Relaxed structures: SrCdPI

In SrCdPI, one Cd atom in 8 was replaced by In, Sb or Hg. All runs used one cell of 32 atoms, in which the atoms and the lattice relaxed.

SrCdPI (Pmm2), relaxed in PBEsol (VASP):
{"group": "Pmm2", "cell": {"a": 4.5, "b": 4.965, "c": 6.885}, "sites": [["Cd", "1d", 0.5, 0.5, 0.1407], ["I", "1c", 0.5, 0, 0.8356], ["P", "1b", 0, 0.5, 0.2842], ["Sr", "1a", 0, 0, 0.5033]]}

In substituting for Cd in SrCdPI (Pmm2), 1 in 8, relaxed in PBEsol (VASP):
{"group": "Fmm2", "cell": {"a": 18.031, "b": 19.846, "c": 13.825}, "sites": [["Cd", "4a", 0, 0, 0.1789], ["Cd", "8b", 0.25, 0.25, 0.18], ["Cd", "8c", 0, 0.2474, 0.1758], ["Cd", "8d", 0.2498, 0, 0.1726], ["I", "8c", 0, 0.1225, 0.3313], ["I", "8c", 0, 0.1382, 0.8375], ["I", "16e", 0.2492, 0.1246, 0.3303], ["In", "4a", 0, 0, 0.7064], ["P", "8d", 0.1213, 0, 0.6127], ["P", "8d", 0.1244, 0, 0.1046], ["P", "16e", 0.1255, 0.2485, 0.6068], ["Sr", "16e", 0.125, 0.1239, 0.4971], ["Sr", "16e", 0.1272, 0.1263, 0.9985]]}

Hg substituting for Cd in SrCdPI (Pmm2), 1 in 8, relaxed in PBEsol (VASP):
{"group": "Fmm2", "cell": {"a": 17.989, "b": 19.957, "c": 13.769}, "sites": [["Cd", "4a", 0, 0, 0.1803], ["Cd", "8b", 0.25, 0.25, 0.1785], ["Cd", "8c", 0, 0.2488, 0.6834], ["Cd", "8d", 0.2485, 0, 0.1864], ["Hg", "4a", 0, 0, 0.65], ["I", "8c", 0, 0.1241, 0.3327], ["I", "8c", 0, 0.1306, 0.8346], ["I", "16e", 0.249, 0.1246, 0.8327], ["P", "8d", 0.1252, 0, 0.1091], ["P", "8d", 0.1295, 0, 0.6033], ["P", "16e", 0.1245, 0.2494, 0.109], ["Sr", "16e", 0.1242, 0.1249, 0.9999], ["Sr", "16e", 0.1254, 0.1269, 0.498]]}
